Relaxed point defects in BaSm2WON4 (I4/mcm)

Each is one defect in a periodic cell, named by the atoms that it adds and removes. Nearby atoms may have rearranged, and its site needn't be the most stable one. Unless it was free, the lattice is the bulk crystal's, which may come from another functional.

One interstitial Ba atom (Ba9N32O8Sm16W8, charge +2), loosely relaxed in r2SCAN:
73
Lattice="-6.9635 -6.9635 0 6.9635 -6.9635 0 0 0 11.3962" pbc="T T T"
O 0.032 -13.873 0.01
Sm -1.01 -11.746 0.009
O 3.469 -10.409 0.014
Sm 2.314 -5.644 0.012
Sm -4.648 -5.738 0.074
O 2.954 -3.5 0.093
Ba -0.859 -7.102 0.72
N -4.423 -7.802 1.504
N 4.445 -5.976 1.54
N -1.124 -9.57 1.558
N 0.657 -4.807 1.636
N -1.02 -2.488 1.61
N 1.005 -11.441 1.683
N 2.39 -7.98 1.795
N -2.656 -5.582 1.823
W -0.049 -10.437 2.85
W -0.072 -3.56 2.842
Ba -6.949 -6.974 2.861
W -3.483 -6.871 2.868
W 3.497 -6.933 2.86
Ba 3.464 -3.472 2.888
Ba 3.407 -10.354 3.002
Ba 0.167 -6.95 3.483
N 1.073 -2.538 3.901
N -1.046 -11.516 3.968
N -2.431 -7.909 4.033
N 4.544 -7.904 4.057
N 2.584 -5.888 4.124
N 0.873 -9.492 4.227
N -4.528 -6.025 4.152
N -1.017 -4.374 4.242
Sm -4.74 -8.193 5.634
Sm 1.202 -11.697 5.705
O -3.459 -10.401 5.698
O 3.377 -10.429 5.75
Sm -1.322 -9.257 5.73
Sm 4.745 -5.8 5.663
Sm -1.179 -2.214 5.67
O 0.047 -0.047 5.668
Sm 2.294 -8.293 5.836
Sm -2.299 -5.666 5.787
Sm 1.3 -4.683 5.777
O 0.009 -6.853 5.86
N -0.922 -11.427 7.216
N 4.567 -7.936 7.244
N 0.953 -2.549 7.18
N -2.512 -7.94 7.323
N 2.504 -6.029 7.357
N -4.464 -5.932 7.387
N 1.002 -9.364 7.493
N -1.116 -4.464 7.462
Ba 3.419 -3.57 8.382
W 3.613 -6.986 8.546
Ba -6.925 -6.928 8.474
Ba -0.028 -6.899 8.466
Ba -3.486 -3.5 8.496
W -0.04 -3.413 8.542
W -0.034 -10.459 8.566
W -3.504 -6.988 8.574
N -4.605 -8.093 9.619
N 4.582 -5.928 9.749
N 0.942 -4.415 9.719
N 0.975 -11.438 9.811
N -1.188 -9.59 9.752
N 2.952 -8.203 9.752
N -0.988 -2.368 9.819
N -2.54 -6.131 9.987
O 0.919 -7.174 10.763
Sm -2.861 -8.799 11.134
Sm 1.521 -9.298 11.316
Sm 4.721 -7.994 11.379
Sm -1.47 -4.267 11.35
Sm 0.982 -2.112 11.39

One interstitial Sm atom (Ba8N32O8Sm17W8, charge +3), loosely relaxed in r2SCAN:
73
Lattice="-6.9635 -6.9635 0 6.9635 -6.9635 0 0 0 11.3962" pbc="T T T"
O 3.468 -10.353 0.021
O 6.932 -6.972 0.015
Sm -4.778 -5.814 0.007
N -0.867 -9.502 1.35
N 4.395 -6.093 1.456
N -2.449 -5.94 1.546
N -0.954 -2.643 1.538
N -4.453 -7.932 1.587
N 1.099 -11.47 1.753
N 2.105 -7.815 1.823
Sm -0.362 -7.222 1.784
N 0.869 -4.877 1.793
Ba -3.446 -10.432 2.727
W 0.018 -10.42 2.821
W -3.387 -6.978 2.798
W 3.457 -6.952 2.828
Ba -3.479 -3.504 2.837
Ba 0.02 -0.055 2.801
W -0.037 -3.628 2.852
N -2.13 -8.015 3.666
N -1.004 -11.508 3.906
N 4.481 -8.023 3.974
N 1 -2.555 3.985
N 2.892 -5.728 4.125
N 0.963 -9.49 4.175
N -4.341 -6.077 4.168
N -1.072 -4.466 4.177
Ba 0.538 -6.705 4.351
Sm 1.113 -11.687 5.65
O -3.521 -10.167 5.63
O 6.924 -6.982 5.616
Sm 4.812 -5.884 5.625
Sm -1.443 -9.228 5.742
Sm -4.841 -8.031 5.683
O -3.448 -3.489 5.733
Sm -1.165 -2.322 5.664
Sm 2.522 -8.554 5.845
Sm -2.422 -5.637 5.835
Sm 1.623 -4.289 5.798
O -0.721 -7.125 6.174
N -0.937 -11.409 7.149
N 0.929 -2.446 7.238
N -2.874 -8.037 7.284
N 4.467 -7.982 7.296
N 2.46 -5.96 7.283
N -4.663 -5.885 7.351
N -1.134 -4.379 7.448
N 1.125 -9.465 7.462
W -0.014 -10.478 8.508
W -3.688 -6.954 8.528
W 3.473 -6.942 8.522
Ba 6.882 -6.949 8.524
Ba 3.441 -3.489 8.546
Ba -0.034 -6.933 8.569
Ba -3.495 -3.496 8.638
W -0.032 -3.418 8.554
N -1.137 -9.448 9.545
N 4.518 -5.89 9.625
N -4.636 -8.001 9.773
N -2.657 -6.002 9.77
N 0.933 -4.412 9.82
N -1.021 -2.4 9.754
N 0.879 -11.427 9.896
N 2.54 -7.865 9.876
Sm -2.473 -8.379 11.155
O -0.178 -6.919 11.152
Sm 1.38 -9.356 11.321
Sm -1.348 -4.65 11.273
Sm -1.22 -11.733 11.351
Sm 4.762 -8.191 11.386
Sm 2.251 -5.702 11.361
O 3.398 -3.503 11.363
Sm 1.147 -2.228 11.383

One interstitial W atom (Ba8N32O8Sm16W9, charge +6), loosely relaxed in r2SCAN:
73
Lattice="-6.9635 -6.9635 0 6.9635 -6.9635 0 0 0 11.3962" pbc="T T T"
Sm 1.123 -2.289 0.009
O -0.057 -13.863 0.066
O -3.529 -3.759 0.155
N -0.654 -9.205 0.924
W -0.176 -7.508 1.338
N -4.194 -7.909 1.512
N -1.008 -2.535 1.498
N -1.77 -6.31 1.64
N 4.222 -6.133 1.572
N 0.809 -11.26 1.708
N 1.679 -7.729 1.832
N 0.956 -4.583 1.766
W -2.951 -7.336 2.738
Ba 0.025 -13.85 2.822
Ba 3.365 -3.641 2.81
W -0.065 -3.447 2.839
W 3.285 -7.054 2.878
Ba -3.541 -3.694 2.918
W -0.133 -10.205 2.98
N -1.623 -8.615 3.321
N 4.374 -8.12 3.898
N 0.996 -2.386 3.931
N -0.993 -11.442 4.007
Ba 0.165 -6.564 3.959
N -3.815 -6.426 4.099
N 1.085 -9.61 4.214
N 2.725 -5.92 4.221
N -1.077 -4.295 4.208
O -0.042 -13.858 5.586
O -3.581 -10.219 5.613
Sm 1.062 -11.605 5.729
Sm -4.885 -8.049 5.694
Sm 4.781 -5.837 5.673
Sm -1.228 -2.266 5.667
O 3.477 -10.399 5.774
Sm -1.478 -9.213 5.822
Sm 2.419 -8.411 5.844
Sm 1.494 -4.388 5.847
Sm -2.408 -5.552 5.945
O -0.623 -7.104 6.04
N -0.961 -11.392 7.141
N 0.894 -2.46 7.21
N -2.838 -7.982 7.317
N 4.43 -7.904 7.255
N -4.634 -5.845 7.323
N 2.421 -5.904 7.419
N 1.091 -9.453 7.465
N -1.107 -4.428 7.545
W -0.031 -10.476 8.509
W -3.712 -6.928 8.54
Ba -0.061 -6.942 8.514
Ba 6.871 -6.93 8.485
Ba 3.422 -3.49 8.508
W 3.484 -6.921 8.568
Ba -3.47 -3.47 8.598
W -0.027 -3.384 8.585
N -1.15 -9.453 9.525
N -4.717 -7.982 9.743
N 4.553 -5.887 9.682
N -1.043 -2.357 9.75
N -2.66 -6.069 9.844
N 0.868 -11.452 9.879
N 2.642 -7.911 9.933
N 0.962 -4.305 9.88
Sm -2.608 -8.379 11.025
O 0.068 -6.716 11.124
Sm 1.575 -9.544 11.235
Sm -1.239 -11.62 11.349
Sm -1.349 -4.632 11.311
Sm 4.886 -8.036 11.365
Sm -4.902 -5.837 11.393
Sm 2.269 -5.623 11.359
O 3.465 -3.514 11.384

One interstitial W atom (Ba8N32O8Sm16W9, charge +5, atomic moments summing to 0.9 μB), loosely relaxed in r2SCAN:
73
Lattice="-6.9635 -6.9635 0 6.9635 -6.9635 0 0 0 11.3962" pbc="T T T"
Sm -4.892 -5.831 0.003
Sm 1.125 -2.299 0.011
O -0.052 -13.87 0.06
O -3.533 -3.743 0.148
N -0.686 -9.332 1.001
W -0.27 -7.559 1.367
N -4.208 -7.913 1.515
N 4.233 -6.135 1.549
N -1.009 -2.517 1.496
N -1.816 -6.293 1.639
N 0.855 -11.3 1.736
N 1.685 -7.73 1.819
N 0.986 -4.512 1.768
Ba 0.025 -13.846 2.822
W -2.976 -7.321 2.75
Ba 3.384 -3.634 2.794
W -0.062 -3.415 2.843
W 3.282 -7.059 2.853
Ba -3.538 -3.691 2.92
W -0.12 -10.229 2.968
N -1.634 -8.579 3.321
N 4.36 -8.133 3.888
Ba 0.24 -6.52 3.919
N 0.991 -2.349 3.935
N -1.009 -11.454 3.989
N -3.843 -6.409 4.115
N 1.072 -9.621 4.233
N 2.768 -5.901 4.207
N -1.07 -4.274 4.211
O -0.047 -13.86 5.59
O -3.585 -10.194 5.606
Sm 1.069 -11.603 5.733
Sm -4.884 -8.044 5.7
Sm 4.784 -5.839 5.66
Sm -1.232 -2.264 5.662
O 3.482 -10.402 5.776
Sm -1.459 -9.193 5.799
Sm 2.411 -8.415 5.826
Sm 1.505 -4.386 5.837
Sm -2.376 -5.567 5.927
O -0.613 -7.118 6.026
N -0.961 -11.399 7.145
N 0.882 -2.464 7.202
N -2.832 -7.979 7.312
N 4.428 -7.906 7.253
N -4.633 -5.845 7.334
N 2.421 -5.902 7.405
N 1.096 -9.471 7.452
N -1.115 -4.447 7.56
W -0.032 -10.477 8.508
W -3.703 -6.93 8.541
Ba -0.06 -6.944 8.531
Ba 6.871 -6.931 8.489
Ba 3.425 -3.488 8.505
Ba 3.487 -10.435 8.601
W 3.479 -6.922 8.561
W -0.031 -3.39 8.583
N -1.147 -9.434 9.505
N -4.709 -7.99 9.737
N 4.549 -5.894 9.673
N -1.044 -2.363 9.748
N 0.859 -11.446 9.891
N 2.631 -7.921 9.915
N -2.657 -6.074 9.854
N 0.973 -4.303 9.869
Sm -2.598 -8.4 11.033
O 0.087 -6.661 11.176
Sm 1.559 -9.523 11.26
Sm -1.341 -4.647 11.313
Sm -1.243 -11.627 11.368
Sm 4.881 -8.041 11.362
Sm 2.243 -5.652 11.38
O 3.461 -3.518 11.37

O in place of one Ba atom (Ba7N32O9Sm16W8, charge -2), loosely relaxed in r2SCAN:
72
Lattice="-6.9635 -6.9635 0 6.9635 -6.9635 0 0 0 11.3962" pbc="T T T"
O 0.052 -6.96 0.019
Sm 1.245 -2.201 0.016
Sm 4.831 -8.125 0.1
Sm -1.44 -4.684 0.074
O -3.574 -3.638 0.113
Sm -5.245 -5.59 0.47
N 0.232 -10.806 1.009
N -0.744 -9.761 1.438
N 4.278 -6.02 1.411
N -4.435 -7.943 1.531
N 0.84 -4.384 1.485
N 2.433 -8.121 1.843
N -2.418 -5.988 1.792
N -1.188 -2.439 1.79
Ba 3.432 -3.549 2.724
Ba 0.015 -7.02 2.832
W 3.488 -6.991 2.847
O 1.358 -12.079 2.902
W -3.437 -7.09 2.884
W -0.028 -3.416 2.852
W 0.034 -10.723 3.01
Ba -3.437 -3.506 2.992
N -2.288 -8.29 3.656
N 2.402 -5.9 3.864
N -1.281 -11.418 4.032
N -0.954 -4.454 4.102
N 1.119 -2.591 4.068
N 0.802 -9.56 4.223
N 4.351 -7.901 4.281
N -4.06 -6.345 4.527
Sm 1.357 -11.955 5.582
Sm -1.265 -9.327 5.629
Sm 1.271 -4.775 5.607
O 3.306 -10.499 5.709
Sm -4.676 -8.336 5.693
Sm 2.252 -8.346 5.729
O -0.011 -6.923 5.655
Sm 4.772 -5.799 5.689
O 3.448 -3.505 5.69
Sm -1.13 -2.138 5.684
Sm -2.12 -5.767 5.763
O -0.024 -0.032 5.776
N -0.902 -11.343 7.15
N 2.577 -6.134 7.123
N -2.518 -7.935 7.173
N 0.937 -2.459 7.328
N -1.079 -4.443 7.397
N 4.577 -8.139 7.46
N -4.503 -5.941 7.496
N 1.093 -9.297 7.557
Ba 3.457 -3.506 8.419
W -0.003 -10.423 8.535
W 3.542 -7.01 8.493
Ba 0.016 -6.95 8.507
W -3.448 -7.013 8.555
Ba -6.9 -6.941 8.571
W -0.014 -3.482 8.568
Ba -3.517 -3.552 8.66
N 4.598 -5.857 9.435
N 1.106 -4.568 9.552
N 0.941 -11.467 9.733
N -1.092 -9.437 9.734
N -4.385 -8.123 9.712
N -2.35 -6.135 9.794
N 2.648 -7.846 9.93
N -0.925 -2.57 9.956
Sm -1.553 -11.597 11.226
Sm 1.232 -9.031 11.345
Sm -2.326 -8.124 11.331
O 3.355 -3.497 11.346
O 6.938 -6.98 11.351
Sm 2.109 -5.689 11.362

O in place of one Ba atom (Ba7N32O9Sm16W8, charge -4), loosely relaxed in r2SCAN:
72
Lattice="-6.9635 -6.9635 0 6.9635 -6.9635 0 0 0 11.3962" pbc="T T T"
Sm -2.199 -8.182 0.014
O -0.065 -6.945 0.015
Sm 2.291 -5.814 0.047
O 3.36 -10.458 0.054
Sm 1.344 -9.223 0.072
Sm -4.809 -5.715 0.067
Sm 5.047 -8.11 0.211
N -0.635 -2.81 1.117
N -4.318 -7.905 1.443
N -0.87 -9.544 1.503
N 4.277 -5.792 1.519
N 2.358 -7.799 1.705
N 1.185 -11.476 1.81
N -2.41 -5.882 1.777
N 1.153 -4.622 1.816
O 5.003 -8.258 2.467
Ba -3.442 -10.457 2.822
W -3.473 -6.959 2.843
W 3.622 -6.989 2.807
W 0.105 -3.441 2.76
W 0.029 -10.503 2.866
Ba 0.042 -6.942 2.883
Ba -3.441 -3.444 2.902
N -2.398 -8.03 3.901
N 1.178 -2.466 3.913
N -1.071 -11.372 4.101
N 0.964 -9.448 4.092
N 2.604 -5.909 4.083
N -0.92 -4.347 4.069
N -4.328 -6.004 4.245
N 4.174 -7.785 4.675
Sm -1.317 -9.266 5.643
Sm -4.834 -8.16 5.608
Sm 1.308 -4.689 5.607
Sm -1.344 -2.192 5.641
Sm 1.217 -11.774 5.684
O -3.45 -10.397 5.694
Sm 2.155 -8.071 5.694
O 0.022 -6.827 5.662
Sm -2.202 -5.663 5.688
Sm 4.682 -5.745 5.662
O -3.351 -3.582 5.742
O -6.855 -6.924 5.798
N -2.574 -7.837 7.163
N 0.968 -2.552 7.217
N -0.996 -11.416 7.334
N 2.492 -5.967 7.288
N 1.011 -9.412 7.368
N 4.504 -7.987 7.508
N -4.584 -5.817 7.501
N -1.076 -4.552 7.479
W -3.538 -6.937 8.524
Ba -0.016 -6.946 8.535
W 0.006 -3.49 8.539
Ba 3.469 -3.473 8.477
W -0.02 -10.404 8.556
Ba 3.488 -10.404 8.623
W 3.453 -6.933 8.594
Ba 6.924 -6.948 8.552
N -1.119 -9.352 9.617
N -4.58 -8.029 9.59
N -0.981 -2.443 9.683
N 2.384 -7.869 9.815
N 4.411 -5.846 9.76
N 1.003 -4.458 9.842
N 0.909 -11.335 9.91
N -2.57 -6.049 9.874
O -0.056 -13.765 11.331
Sm -1.277 -11.643 11.386
O -3.438 -10.357 11.353
Sm -1.173 -4.804 11.378
Sm 1.401 -2.331 11.355

O in place of one Ba atom (Ba7N32O9Sm16W8, charge -3, atomic moments summing to 0.7 μB), loosely relaxed in r2SCAN:
72
Lattice="-6.9635 -6.9635 0 6.9635 -6.9635 0 0 0 11.3962" pbc="T T T"
O 3.391 -10.458 0.049
Sm -2.188 -8.179 0.023
O -0.077 -6.919 0.023
Sm 2.28 -5.811 0.036
Sm 1.36 -9.246 0.061
Sm -4.815 -5.736 0.059
Sm 5.083 -8.145 0.195
N -0.589 -2.84 1.13
N -4.306 -7.903 1.436
N -0.864 -9.535 1.516
N 4.296 -5.799 1.498
N 2.367 -7.806 1.669
N 1.186 -11.47 1.784
N -2.402 -5.881 1.797
N 1.212 -4.67 1.927
O 5.004 -8.301 2.477
W 3.649 -7.016 2.741
Ba -3.418 -10.443 2.826
W -3.481 -6.954 2.845
W 0.133 -3.46 2.787
W 0.042 -10.506 2.861
Ba 0.032 -6.966 2.886
Ba -3.439 -3.473 2.889
N -2.413 -8.023 3.914
N 1.202 -2.453 3.909
N -1.056 -11.368 4.103
N 0.986 -9.457 4.085
N 2.658 -6.01 4.143
N -0.901 -4.333 4.121
N -4.338 -5.991 4.245
N 4.125 -7.679 4.62
Sm -1.315 -9.222 5.648
Sm -4.83 -8.153 5.608
Sm 1.287 -4.683 5.643
Sm 1.204 -11.766 5.675
O -3.447 -10.411 5.696
Sm 2.124 -8.112 5.72
O 0.012 -6.872 5.671
Sm 4.717 -5.672 5.685
Sm -2.218 -5.637 5.69
O -3.354 -3.5 5.725
Sm -1.345 -2.129 5.653
O -6.914 -6.928 5.787
N -2.578 -7.841 7.172
N 0.931 -2.568 7.169
N -0.993 -11.409 7.34
N 2.456 -5.954 7.308
N 1.011 -9.412 7.378
N 4.478 -7.974 7.467
N -4.582 -5.816 7.473
N -1.086 -4.568 7.495
Ba -3.496 -10.428 8.481
W -3.551 -6.935 8.519
Ba 6.916 -6.943 8.543
W -0.005 -3.489 8.535
W -0.018 -10.405 8.563
Ba 3.483 -10.404 8.617
Ba -0.032 -6.947 8.553
W 3.441 -6.927 8.585
N -1.115 -9.367 9.638
N -4.607 -8.031 9.565
N 4.406 -5.847 9.749
N -1 -2.434 9.659
N 2.379 -7.863 9.811
N 0.99 -4.44 9.849
N 0.916 -11.348 9.899
N -2.595 -6.054 9.881
O -0.048 -13.783 11.321
Sm 1.421 -2.328 11.349
Sm -1.272 -11.639 11.369
O -3.439 -10.363 11.359
Sm -1.201 -4.806 11.375

O in place of one Sm atom (Ba8N32O9Sm15W8, charge -1, atomic moments summing to 1.5 μB), loosely relaxed in r2SCAN:
72
Lattice="-6.9635 -6.9635 0 6.9635 -6.9635 0 0 0 11.3962" pbc="T T T"
Sm -1.129 -11.58 0.011
Sm -2.096 -8.166 0
Sm -4.662 -5.525 0.016
O 3.36 -3.564 0.007
Sm 1.283 -2.159 0.029
O -0.095 -0.119 0.01
Sm 4.779 -8.234 0.068
Sm 2.249 -5.613 0.058
N 2.595 -7.843 1.62
N 0.978 -4.439 1.617
N 0.89 -11.591 1.679
N -1.155 -9.567 1.659
N -4.486 -7.947 1.672
N -2.492 -5.92 1.662
N 4.549 -5.874 1.665
N -1.03 -2.438 1.722
Ba 0.039 -6.998 2.733
W -0.021 -10.453 2.818
Ba 3.432 -10.387 2.778
Ba -3.492 -10.406 2.869
Ba -6.945 -6.957 2.879
W -3.473 -6.932 2.863
W 3.531 -6.884 2.873
W -0.019 -3.48 2.871
N 1.016 -9.396 3.983
N 2.443 -5.902 4.037
N -0.969 -11.401 4.143
N -2.444 -7.913 4.085
N -4.465 -5.935 4.104
N -1.018 -4.497 4.07
N 0.97 -2.507 4.128
N 4.454 -7.921 4.156
Sm 2.193 -8.22 5.631
Sm 1.262 -11.675 5.714
O -3.468 -10.404 5.705
O 3.473 -10.418 5.716
Sm -1.26 -9.188 5.694
Sm -4.733 -8.213 5.714
O 6.924 -6.967 5.719
O 0.051 -6.933 5.721
Sm -2.244 -5.721 5.681
Sm 4.768 -5.697 5.697
Sm 1.225 -4.74 5.676
Sm -1.255 -2.242 5.685
N 1.003 -9.431 7.319
N -2.482 -7.952 7.311
N -4.503 -5.976 7.319
N 2.564 -5.969 7.275
N -1.01 -4.459 7.293
N 0.998 -2.466 7.337
N -0.99 -11.451 7.36
N 4.502 -7.981 7.407
W -3.502 -6.976 8.545
W 3.43 -7.009 8.507
W -0.001 -3.494 8.539
W -0.009 -10.444 8.587
Ba -0.074 -6.981 8.576
Ba -3.494 -3.547 8.568
Ba 3.467 -3.499 8.551
Ba -0.015 -0.016 8.584
N 0.879 -11.599 9.735
N -1.193 -9.569 9.715
N -2.487 -5.943 9.693
N 1.009 -4.554 9.684
N -4.477 -7.973 9.781
N 4.378 -6.045 9.781
N -0.995 -2.513 9.778
N 2.44 -8.079 9.87
O 1.503 -8.869 10.177
O -0.224 -6.785 11.374
Sm -1.221 -4.706 11.378
O -3.289 -3.647 11.382

O in place of one Sm atom (Ba8N32O9Sm15W8, charge -3), loosely relaxed in r2SCAN:
72
Lattice="-6.9635 -6.9635 0 6.9635 -6.9635 0 0 0 11.3962" pbc="T T T"
Sm -1.167 -11.606 0.02
Sm -2.078 -8.166 0.017
Sm 4.753 -8.165 0.035
Sm 2.25 -5.687 0.023
Sm -4.706 -5.557 0.009
O 3.319 -3.575 0.03
Sm 1.283 -2.201 0.038
O -0.105 -0.132 0.031
N 2.642 -7.789 1.553
N 0.885 -11.603 1.697
N -1.166 -9.559 1.692
N -4.479 -7.943 1.666
N -2.464 -5.933 1.682
N 1 -4.481 1.671
N -0.999 -2.47 1.662
N 4.619 -5.818 1.787
Ba 3.429 -10.369 2.746
W -0.015 -10.452 2.84
Ba 0.057 -7.007 2.751
Ba -3.493 -10.41 2.893
Ba -6.941 -6.964 2.894
W -3.465 -6.932 2.872
W 3.549 -6.88 2.869
W -0.018 -3.488 2.87
N 1.061 -9.379 3.927
N 4.489 -7.961 4.095
N -2.446 -7.909 4.102
N -4.44 -5.912 4.105
N 2.46 -5.931 4.082
N -1.03 -4.492 4.074
N 0.978 -2.497 4.114
N -0.919 -11.361 4.229
Sm 1.237 -11.654 5.74
O -3.488 -10.39 5.713
O 3.486 -10.403 5.723
Sm -1.235 -9.207 5.728
Sm -4.739 -8.21 5.718
Sm 2.208 -8.227 5.659
O -6.937 -6.969 5.712
O 0.038 -6.938 5.72
Sm -2.251 -5.72 5.689
Sm 1.235 -4.742 5.695
Sm -1.265 -2.234 5.684
Sm 4.755 -5.697 5.762
N 0.932 -9.496 7.178
N -2.481 -7.954 7.329
N 4.546 -7.886 7.307
N -4.485 -5.963 7.327
N 2.562 -5.902 7.286
N -1.005 -4.466 7.296
N 1.003 -2.465 7.346
N -1.001 -11.428 7.397
W 3.455 -6.981 8.517
W -0.014 -3.484 8.542
W 0.01 -10.422 8.64
Ba 3.443 -10.443 8.589
W -3.496 -6.97 8.557
Ba -0.013 -6.988 8.583
Ba 6.937 -6.959 8.569
Ba 3.471 -3.503 8.568
N 2.375 -8.061 9.564
N 0.81 -11.667 9.75
N -1.237 -9.617 9.749
N -2.469 -5.949 9.701
N 0.976 -4.509 9.739
N -1.033 -2.489 9.744
N -4.486 -7.959 9.796
O 1.469 -8.966 9.884
N 4.362 -6.072 9.922
O -0.244 -6.786 11.393
Sm -1.236 -4.704 11.386
O -3.319 -3.724 11.388

O in place of one Sm atom (Ba8N32O9Sm15W8, charge -5), loosely relaxed in r2SCAN:
72
Lattice="-6.9635 -6.9635 0 6.9635 -6.9635 0 0 0 11.3962" pbc="T T T"
Sm -1.988 -8.251 0.01
Sm -4.648 -5.506 0.028
Sm 1.309 -2.168 0.001
O -1.249 -9.994 1.096
N 0.863 -11.44 1.54
N 0.933 -4.433 1.532
N 2.578 -7.877 1.615
N -2.483 -6.01 1.585
N 4.606 -5.963 1.573
N -1.025 -2.376 1.678
N -4.483 -8.037 1.793
Ba 3.403 -10.405 2.675
Ba 3.488 -3.497 2.733
W -0.118 -10.337 2.848
Ba -6.893 -6.907 2.795
Ba 0.155 -6.882 2.776
W 3.58 -6.918 2.804
W -0.03 -3.451 2.813
W -3.431 -6.965 2.893
N -1.335 -8.884 3.144
N -4.536 -5.803 3.815
N 2.527 -5.857 3.936
N -1.077 -4.498 3.924
N 1.192 -9.641 4.023
N -0.814 -11.545 4.092
N 4.482 -7.929 4.122
N 0.967 -2.571 4.155
N -2.796 -7.578 4.629
Sm -1.28 -9.081 5.5
Sm 1.201 -11.616 5.583
O -3.382 -10.491 5.626
Sm 2.278 -8.267 5.617
O 0.218 -7.034 5.606
Sm -1.205 -2.217 5.634
Sm -4.766 -8.146 5.722
Sm 4.759 -5.689 5.661
Sm -2.365 -5.554 5.694
Sm 1.309 -4.755 5.654
O -3.433 -3.457 5.679
O 0.041 -0.092 5.662
N -0.856 -4.401 7.124
N -4.429 -6.01 7.174
N 2.605 -5.952 7.193
N -0.911 -11.564 7.277
N 1.083 -9.521 7.253
N 4.598 -8.021 7.339
N -2.411 -7.985 7.435
N 1.165 -2.459 7.477
W 0.054 -10.516 8.478
Ba -3.415 -10.44 8.532
Ba 0.073 -7.061 8.512
Ba -6.891 -6.995 8.527
W -3.417 -6.91 8.529
W 3.568 -6.95 8.476
W 0.055 -3.521 8.515
Ba 3.471 -10.383 8.575
N -2.329 -5.803 9.513
N 1.02 -11.625 9.622
N -1.072 -9.59 9.613
N 2.544 -7.937 9.615
N 1.01 -4.65 9.616
N 4.541 -6.005 9.762
N -0.916 -2.534 9.786
N -4.326 -7.844 9.901
Sm -0.973 -11.756 11.272
Sm 2.271 -5.732 11.315
Sm -1.19 -4.741 11.338
O -3.242 -3.658 11.346
O 3.172 -3.588 11.297
Sm 4.707 -8.201 11.367
O -0.199 -6.844 11.358
O 0.005 -0.119 11.363

O in place of one Sm atom (Ba8N32O9Sm15W8, charge -2, atomic moments summing to 0.7 μB), loosely relaxed in r2SCAN:
72
Lattice="-6.9635 -6.9635 0 6.9635 -6.9635 0 0 0 11.3962" pbc="T T T"
Sm -1.141 -11.577 0.026
Sm -2.075 -8.153 0.013
Sm -4.685 -5.548 0.004
O 3.306 -3.565 0.022
Sm 1.289 -2.177 0.039
O -0.103 -0.149 0.022
Sm 4.78 -8.202 0.057
Sm 2.224 -5.647 0.052
N 2.608 -7.823 1.582
N -2.489 -5.958 1.643
N 0.87 -11.603 1.679
N -1.17 -9.566 1.68
N -4.504 -7.965 1.706
N 4.576 -5.849 1.708
N 0.99 -4.48 1.673
N -1.011 -2.475 1.675
W -0.023 -10.456 2.831
Ba 3.427 -10.383 2.756
Ba 0.044 -7.01 2.757
Ba -3.497 -10.411 2.888
Ba -6.946 -6.969 2.886
W -3.473 -6.938 2.869
W 3.535 -6.891 2.86
W -0.026 -3.493 2.877
N 1.041 -9.397 3.953
N 4.48 -7.954 4.096
N -2.448 -7.906 4.104
N -4.447 -5.907 4.094
N 2.46 -5.936 4.075
N -1.045 -4.515 4.051
N 0.958 -2.517 4.143
N -0.948 -11.386 4.185
Sm 2.197 -8.232 5.637
Sm 1.247 -11.677 5.724
O -3.482 -10.391 5.71
O 3.473 -10.403 5.718
Sm -1.258 -9.206 5.712
Sm -4.742 -8.218 5.721
O -6.942 -6.958 5.711
O 0.042 -6.948 5.721
Sm -2.247 -5.722 5.69
Sm 4.746 -5.71 5.736
Sm 1.229 -4.743 5.69
Sm -1.272 -2.242 5.68
N 0.955 -9.473 7.261
N -2.477 -7.963 7.332
N 4.533 -7.905 7.318
N -4.482 -5.967 7.316
N 2.562 -5.911 7.289
N -0.989 -4.448 7.266
N -1.028 -11.455 7.39
N 1.013 -2.453 7.371
W 3.477 -6.959 8.513
W -0.012 -3.485 8.544
W -0.022 -10.455 8.609
Ba 3.452 -10.458 8.583
W -3.482 -6.958 8.552
Ba -0.019 -6.986 8.589
Ba 3.458 -3.479 8.571
Ba -0.004 -0.01 8.571
N 0.828 -11.65 9.739
N -1.217 -9.606 9.744
N 2.44 -8.018 9.697
N -2.443 -5.925 9.67
N 0.978 -4.518 9.734
N -1.035 -2.495 9.745
N -4.455 -7.926 9.823
N 4.399 -6.037 9.849
O 1.541 -8.897 9.981
O -0.22 -6.775 11.388
Sm -1.233 -4.7 11.383
O -3.308 -3.698 11.384
